Relaxed structures: CsRbTe3

One point defect at a time was put into CsRbTe3: Cs-on-Rb antisite; Te vacancy (site 3 of 3); Rb interstitial. The perfect cell has 30 atoms. Its lattice was held, and the atoms relaxed.

A neutral Cs-on-Rb antisite in CsRbTe3 (Cc), 30-atom cell, relaxed in PBEsol:
30
Lattice="4.1977 -5.8875 8.2639 4.1977 5.8875 8.2639 -8.3985 0 8.2654" pbc="T T T"
Cs -0.005 0.949 4.171
Te 2.133 -3.875 7.119
Te 2.06 2.023 7.119
Te -2.073 2.056 7.106
Cs -0.006 -0.937 8.305
Te 4.202 -2.59 9.447
Te -0.003 3.293 9.436
Rb -4.207 1.038 10.047
Rb 4.191 1.039 10.059
Te -2.084 -1.999 11.239
Te -2.146 3.84 11.232
Te 2.146 3.863 11.208
Te -6.339 -2.033 11.258
Te 2.072 -2.004 11.254
Cs 0.008 0.949 12.449
Te -0.004 -3.227 13.584
Te -4.209 2.581 13.577
Te 4.203 2.593 13.591
Rb -4.214 -1.049 14.184
Rb 4.207 -1.042 14.187
Cs 0.003 4.853 14.204
Te -2.133 -3.82 15.392
Te -2.11 1.954 15.385
Te 2.101 1.975 15.416
Cs -0.003 -0.927 16.588
Cs -4.179 4.938 16.554
Te -0.008 3.248 17.729
Rb 4.214 1.052 18.338
Te -2.074 -2.013 19.513
Cs 0.009 0.937 20.716

A neutral Te vacancy (site 3 of 3) in CsRbTe3 (Cc), 30-atom cell, relaxed in PBEsol:
29
Lattice="4.1977 -5.8875 8.2639 4.1977 5.8875 8.2639 -8.3985 0 8.2654" pbc="T T T"
Cs 0.018 0.912 4.201
Te 2.182 -3.853 7.126
Te -2.288 1.956 7.149
Te 2.084 2.035 7.144
Cs 4.183 4.979 8.336
Cs 0.067 -0.943 8.351
Te 4.176 -2.526 9.402
Te -0.033 3.24 9.425
Rb 4.237 1.041 10.043
Rb -4.142 1.052 10.202
Te -2.108 -1.946 11.211
Te 2.132 3.822 11.183
Te -6.32 -2.008 11.256
Te -2.117 3.881 11.271
Te 1.98 -2.336 11.368
Cs 0.064 0.883 12.445
Te -0.12 -3.163 13.539
Te 4.251 2.581 13.569
Te -4.216 2.669 13.577
Rb 0.15 4.829 14.081
Rb 4.115 -1.125 14.168
Rb -4.164 -0.982 14.217
Te -2.063 2.074 15.347
Te 2.124 2.037 15.389
Cs 0.01 -0.901 16.564
Te -0.017 3.323 17.675
Rb 4.139 0.997 18.346
Te -2.084 -1.971 19.486
Cs 0.042 0.974 20.682

A neutral Rb interstitial in CsRbTe3 (Cc), 30-atom cell, relaxed in PBEsol:
31
Lattice="4.1977 -5.8875 8.2639 4.1977 5.8875 8.2639 -8.3985 0 8.2654" pbc="T T T"
Cs 0.36 0.981 4.334
Te -1.972 2.057 7
Te 2.271 -3.772 7.089
Te 2.117 2.141 7.297
Cs 0.054 -0.933 8.324
Te 4.388 -2.608 9.471
Te 0.1 3.363 9.531
Rb -4.134 0.999 9.935
Rb 4.358 1.016 10.016
Rb 1.684 -4.929 10.231
Te -2.109 -1.865 11.239
Te -6.339 -2.074 11.281
Te 2.299 -1.825 11.315
Te -2.204 3.676 11.329
Te 2.34 3.735 11.284
Cs 0.059 0.927 12.379
Te 0.127 -3.243 13.433
Te -4.143 2.572 13.641
Te 4.293 2.603 13.568
Rb 0.038 4.855 14.12
Rb -4.119 -1.021 14.192
Rb 4.348 -0.998 14.235
Te -2.056 -3.887 15.244
Te -1.925 1.95 15.349
Te 2.011 2.109 15.273
Cs -0.014 -1.082 16.452
Cs -3.947 4.883 16.523
Te -0.003 3.271 17.673
Rb 2.645 0.878 18.367
Te -1.834 -2.088 19.49
Cs -0.118 0.963 20.76
